Relaxed structures from a DFT study of amorphous Ru80P20

They can include metastable forms and reference structures, such as a clean host or a free molecule. Learned potentials proposed many of the starting structures, and made any amorphous part.

A host's cell (20 P and 80 Ru atoms), relaxed in r2SCAN with forces of up to 0.29 eV/Å left:
100
Lattice="11.1225 -0.0369 0.0317 -0.0376 11.103 0.1489 0.0328 0.1496 10.9255" pbc="T T T"
P 9.997 -0.007 0.32
Ru 3.467 1.103 0.446
Ru 6.501 6.813 0.453
P 0.852 1.972 0.569
Ru 8.123 4.558 0.607
Ru 3.537 6.226 0.605
Ru 9.3 6.924 0.577
P 3.407 9.939 0.64
Ru 0.855 6.082 0.791
Ru 2.386 3.726 0.926
Ru 5.286 4.372 0.946
Ru 1.11 10.893 1.247
Ru 10.63 3.748 1.297
Ru 6.336 0.573 1.428
Ru 8.803 1.904 1.396
Ru 7.872 9.094 1.416
Ru -0.009 8.454 1.587
P 6.716 2.776 1.7
Ru 5.149 9.075 1.843
Ru 2.638 7.88 2.208
P 7.7 6.917 2.373
P 3.651 4.861 2.635
Ru 4.37 1.982 2.776
Ru 10.198 5.941 2.776
Ru 5.275 6.63 2.848
Ru 9.924 10.741 2.76
Ru 1.749 1.771 2.853
Ru 3.085 10.481 2.921
Ru 8.652 3.906 3.062
Ru 1.209 4.646 3.128
P 7.638 10.561 3.154
Ru 10.364 2.105 3.42
P 0.89 9.774 3.368
Ru 5.999 3.928 3.572
Ru 9.342 8.327 3.636
Ru 7.635 1.586 3.855
Ru 0.86 7.57 4.006
Ru 6.767 8.625 4.018
Ru 5.349 10.975 3.976
Ru 4.264 8.602 4.228
Ru 7.896 6.002 4.445
Ru 3.109 6.361 4.427
Ru 3.41 3.679 4.634
Ru 0.279 0.212 4.831
Ru 3.138 0.961 4.931
Ru 10.223 4.388 5.077
P 10.033 6.729 5.114
Ru 5.432 2.056 5.322
Ru 8.74 10.442 5.275
P 1.523 4.888 5.412
Ru 1.071 2.544 5.473
Ru 2.106 9.486 5.481
Ru 7.695 3.579 5.667
P 5.444 4.628 5.706
Ru 5.544 6.881 5.72
Ru 9.565 1.857 5.849
Ru 10.747 8.922 6.015
P 7.133 0.641 6.053
Ru 5.971 9.647 6.241
Ru 8.121 8.016 6.397
Ru 1.581 7.026 6.464
P 3.796 10.588 6.809
Ru 3.369 2.565 7.048
Ru 3.567 5.221 6.97
Ru 1.596 0.561 7.157
Ru 7.495 5.619 7.162
Ru 3.772 8.328 7.245
Ru 10.13 6.238 7.302
Ru 5.73 3.475 7.641
Ru 9.437 3.783 7.644
Ru 0.919 4.481 7.61
P 0.076 2.227 7.671
Ru 5.379 0.835 7.783
Ru 7.869 1.714 7.944
Ru 9.952 11.107 7.885
P 9.721 8.761 7.987
Ru 1.375 9.054 8.029
Ru 6.215 7.724 8.098
Ru 7.462 10.109 8.296
P 4.592 6.339 8.767
Ru 2.359 6.721 9.026
Ru 8.488 6.978 9.122
Ru 3.191 10.585 9.098
P 4.06 1.921 9.265
Ru 1.78 2.399 9.355
Ru 6.479 5.136 9.504
Ru 10.996 7.462 9.481
P 8.212 3.48 9.603
Ru 3.912 4.294 9.581
Ru 0.624 10.934 9.635
Ru 10.164 2.092 9.85
P 1.49 4.771 9.895
Ru 10.246 5.027 9.856
Ru 4.4 8.297 10.072
Ru 6.096 2.488 10.206
P 6.906 8.936 10.211
Ru 9.43 9.394 10.178
Ru 7.966 0.518 10.255
Ru 5.509 10.742 10.335
Ru 1.836 8.807 10.585

A host's cell (20 P and 80 Ru atoms), relaxed in r2SCAN with forces of up to 0.21 eV/Å left:
100
Lattice="10.9664 0.1752 0.0706 0.176 11.0493 0.0151 0.0717 0.0145 11.1992" pbc="T T T"
Ru 2.949 9.813 0.049
Ru 10.587 6.389 0.135
Ru 7.844 5.538 0.197
Ru 7.957 10.508 0.216
Ru 5.187 5.868 0.416
Ru 10.097 0.838 0.652
P 2.323 7.713 0.92
Ru 5.424 10.617 1.125
P 3.238 0.696 1.513
Ru 2.908 3.306 1.548
Ru 6.873 3.363 1.48
Ru 8.709 7.71 1.707
Ru 9.426 4.022 1.852
Ru 4.461 8.3 1.859
Ru 0.876 5.013 2.009
P 6.37 7.047 1.984
Ru 0.564 2.218 2.121
Ru 0.396 7.813 2.119
Ru 1.161 10.625 2.123
Ru 3.192 5.922 2.28
Ru 9.624 10.062 2.346
Ru 7.588 0.981 2.369
Ru 5.053 1.812 2.614
Ru 7 9.407 2.699
Ru 5.031 4.387 2.814
P 9.82 6.078 2.925
Ru 7.551 5.543 3.161
P 9.11 2.373 3.347
Ru 2.497 1.242 3.581
Ru 4.646 10.321 3.74
Ru 2.54 7.989 3.764
Ru 2.824 3.807 4.128
Ru 4.95 6.848 4.073
P 6.314 0.492 4.211
Ru 6.88 3.01 4.159
Ru 10.951 3.927 4.163
Ru 10.739 1.072 4.307
Ru 0.182 9.285 4.311
Ru 0.475 6.467 4.425
Ru 8.903 7.923 4.449
P 2.348 10.195 4.407
Ru 8.568 10.493 4.598
P 7.014 6.772 5.051
Ru 4.525 1.949 5.168
Ru 4.99 4.46 5.43
Ru 6.359 9.004 5.355
Ru 9.091 2.806 5.646
Ru 3.004 6.249 5.597
P 1.364 4.67 5.761
Ru 3.696 8.935 5.943
Ru 7.634 4.837 6.093
Ru 0.706 2.304 6.195
P 10.109 7.053 6.3
Ru 7.027 1.119 6.358
Ru 1.294 10.593 6.408
Ru 1.234 8.014 6.64
Ru 9.704 9.343 6.635
Ru 3.062 3.509 6.836
Ru 10.274 4.785 6.778
Ru 5.348 6.702 6.793
P 2.771 1.221 6.903
Ru 4.88 11.057 6.933
Ru 9.724 0.888 6.997
P 7.55 10.028 7.057
Ru 7.915 7.366 7.159
Ru 5.307 2.506 7.77
P 6.217 4.611 7.754
P 3.316 7.273 7.908
Ru 7.988 2.6 8.125
Ru 1.697 5.596 8.053
Ru 5.812 8.895 8.16
Ru 2.839 9.506 8.396
Ru 1.14 0.927 8.597
Ru 10.264 7.236 8.635
Ru 10.532 2.993 8.679
Ru 4.174 5.146 8.732
Ru 11.09 9.838 8.673
Ru 8.498 5.048 8.785
Ru 6.516 0.436 8.994
Ru 3.711 0.865 9.141
Ru 8.44 9.318 9.106
Ru 6.412 6.519 9.242
Ru 2.374 3.242 9.348
P 10.897 5.126 9.367
Ru 9.153 0.737 9.47
Ru 1.515 7.822 9.963
Ru 6.354 3.99 10.069
Ru 4.133 7.665 10.081
P 5.054 9.955 10.084
P 8.707 7.47 10.425
Ru 8.849 3.186 10.65
P 0.939 10.521 10.564
P 4.095 3.997 10.802
Ru 2.306 5.487 10.894
Ru 4.968 1.924 11.007
Ru 1.842 1.391 11.127
P 7.232 1.617 11.083
Ru 0.357 3.516 11.126
Ru 6.587 8.355 11.128
Ru 10.297 9.104 11.188

A host's cell (20 P and 80 Ru atoms), relaxed in r2SCAN with forces of up to 0.24 eV/Å left:
100
Lattice="11.131 -0.2827 -0.0739 -0.2838 11.0892 -0.14 -0.073 -0.1386 11.0361" pbc="T T T"
Ru 5.215 2.223 -0.019
Ru 5.305 10.542 -0.001
Ru 1.681 0.269 0.097
Ru 10.209 0.58 0.2
Ru 2.299 4.893 0.22
Ru 10.852 5.727 0.161
Ru 2.217 7.786 0.228
Ru 10.837 8.721 0.339
Ru 6.967 6.584 0.444
P 3.16 9.961 0.415
Ru 4.901 8.021 0.87
Ru 7.64 0.743 1.069
Ru 9.364 2.828 1.138
Ru 5.21 4.788 1.117
Ru 7.215 9.142 1.195
Ru 0.906 2.83 1.581
P 3.485 6.373 1.647
Ru 3.791 0.987 1.763
Ru 7.687 4.625 1.848
Ru 9.041 6.88 1.848
P 1.063 5.12 2.132
P 0.675 0.474 2.193
Ru 1.791 9.664 2.189
Ru 9.364 10.542 2.325
Ru 5.999 2.519 2.35
Ru 0.522 7.451 2.406
Ru 3.515 3.59 2.681
Ru 10.136 4.472 2.949
Ru 6.412 7.216 2.874
Ru 5.282 10.676 2.882
P 8.149 1.04 3.241
P 9.991 8.495 3.187
Ru 3.948 8.454 3.292
Ru 10.398 1.867 3.579
Ru 2.03 1.552 3.7
Ru 5.943 4.726 3.719
Ru 2.444 6.105 3.702
Ru 7.462 9.462 3.749
Ru 7.984 3.154 4.064
Ru 4.509 1.712 4.165
Ru 1.201 3.813 4.241
Ru 8.439 5.844 4.255
Ru 0.263 10.494 4.258
Ru 3.125 10.542 4.447
Ru 1.628 8.414 4.612
P 3.809 4.447 4.776
Ru -0.107 6.506 4.8
Ru 4.737 6.685 4.933
Ru 6.903 0.575 5.072
P 7.217 7.7 5.127
Ru 9.502 -0.068 5.34
Ru 9.62 8.39 5.404
Ru 5.283 9.454 5.367
Ru 10.187 3.945 5.598
Ru 0.435 1.799 5.93
Ru 5.684 3.139 5.943
Ru 3.002 2.902 6.195
P 2.84 7.302 6.203
P 7.869 3.83 6.258
Ru 6.672 5.792 6.344
Ru 1.68 5.325 6.358
P 2.299 0.566 6.51
Ru 4.647 0.718 6.591
Ru 9.349 6.212 6.764
Ru 0.109 10.333 6.842
P 7.661 10.578 6.813
Ru 0.515 7.732 6.99
Ru 2.847 9.57 7.008
Ru 4.193 5.045 7.267
Ru 7.584 8.326 7.319
Ru 4.885 7.617 7.381
Ru 7.082 1.671 7.498
Ru 9.697 0.95 7.745
P 0.095 3.238 7.693
Ru 5.63 10.174 8.033
Ru 9.056 3.555 8.143
Ru 4.738 2.686 8.337
Ru -0.04 5.6 8.485
Ru 2.447 6.69 8.529
Ru 1.3 1.295 8.624
Ru 2.09 3.974 8.573
P 6.478 5.966 8.587
Ru 9.966 8.475 8.626
Ru 1.362 9.471 9.099
P 10.482 10.659 9.106
Ru 3.718 0.287 9.222
Ru 8.603 6.301 9.42
Ru 3.851 8.785 9.418
Ru 8.008 10.281 9.389
P 6.256 0.933 9.503
Ru 6.389 8.13 9.63
P 0.432 7.411 9.724
Ru 8.326 1.818 9.919
Ru 4.577 6.172 9.887
Ru 6.769 4.187 10.04
P 4.159 3.97 10.072
Ru -0.053 3.246 10.214
P 9.045 4.218 10.457
Ru 2.564 2.311 10.598
P 8.603 8.336 10.616

A host's cell (20 P and 80 Ru atoms), relaxed in r2SCAN with forces of up to 0.25 eV/Å left:
100
Lattice="11.0802 -0.0401 -0.0472 -0.0405 10.9917 0.0223 -0.0473 0.0211 11.2058" pbc="T T T"
Ru 7.49 5.767 0.092
Ru 4.634 2.651 0.189
Ru 4.585 5.668 0.179
Ru 8.186 10.904 0.188
Ru 2.403 4.089 0.335
Ru 2.097 7.026 0.346
Ru 10.642 8.45 0.438
Ru 2.32 1.459 0.525
Ru 7.228 3.084 0.735
Ru 6.197 9.411 0.804
Ru 11.014 4.519 1.005
Ru 5.96 0.81 1.298
Ru 9.715 2.102 1.297
Ru 3.742 10.358 1.697
P 6.137 4.816 1.913
Ru 8.497 8.934 1.941
P 9.976 10.676 1.944
Ru 9.255 6.335 2.061
Ru 1.213 0.103 2.248
P 0.257 7.128 2.176
Ru 6.233 7.135 2.211
P 4.209 8.214 2.155
P 8.933 4.065 2.287
Ru 4.017 4.227 2.439
Ru 1.79 5.512 2.547
Ru 1.503 2.961 2.628
Ru 3.763 1.666 2.737
Ru 1.888 8.602 2.693
Ru 7.97 0.47 2.802
Ru 6.112 2.687 3.067
Ru 5.834 9.759 3.42
Ru 3.808 6.618 3.709
P 8.074 7.389 3.701
Ru 10.858 4.599 3.911
Ru 7.522 5.104 3.882
Ru 8.838 2.535 4.095
Ru 10.413 8.201 4.077
P 0.015 2.285 4.234
Ru 10.423 10.92 4.298
P 4.434 0.228 4.416
Ru 1.984 1.05 4.644
Ru 8.084 9.507 4.615
Ru 2.596 4.383 4.71
P 1.249 9.702 4.7
Ru 1.399 6.753 4.839
Ru 3.496 9.129 4.836
Ru 6.036 7.472 4.891
Ru 6.743 0.848 5.03
Ru 5.126 4.964 5.043
P 6.796 3.224 5.22
Ru 4.431 2.366 5.331
P 8.858 0.314 5.835
Ru 8.672 6.94 5.884
P 10.595 5.593 6.03
Ru 0.756 3.163 6.2
Ru 3.714 6.78 6.266
Ru 8.286 4.482 6.41
Ru 6.004 9.601 6.398
Ru 9.93 9.302 6.609
Ru 1.52 8.721 6.742
P 2.754 2.285 6.806
Ru 3.354 0.052 6.86
Ru 0.581 0.313 6.852
Ru 9.345 2.132 7.03
Ru 6.26 6.171 7.098
Ru 1.612 5.611 7.219
Ru 4.048 4.372 7.314
Ru 6.352 2.532 7.384
P 4.795 8.116 7.726
Ru 7.913 -0.007 7.88
P 5.532 0.393 7.875
Ru 7.886 8.266 7.877
Ru 10.46 4.346 8.03
Ru 10.418 7.108 8.025
P 0.048 1.853 8.439
P 8.09 3.42 8.546
Ru 1.878 3.395 8.682
Ru 4.2 2.034 8.837
Ru 8.181 5.743 8.799
Ru 3.099 9.328 8.87
Ru 3.387 6.57 9.029
Ru 0.25 9.61 8.963
Ru 1.947 0.651 9.289
P 1.398 7.719 9.328
Ru 5.91 9.538 9.255
P 9.149 9.87 9.424
Ru 6.015 6.921 9.553
Ru 9.139 1.59 9.734
Ru 6.067 4.08 9.666
P 3.782 4.349 9.658
Ru 0.93 5.514 9.806
Ru 6.485 1.418 10.003
Ru 4.247 0.087 10.546
Ru 9.825 6.45 10.536
Ru 0.34 2.666 10.609
Ru 9.121 3.989 10.576
Ru 7.959 8.353 10.61
Ru 10.918 0.147 11.031
Ru 4.239 8.251 10.983
Ru 1.864 9.698 11.209
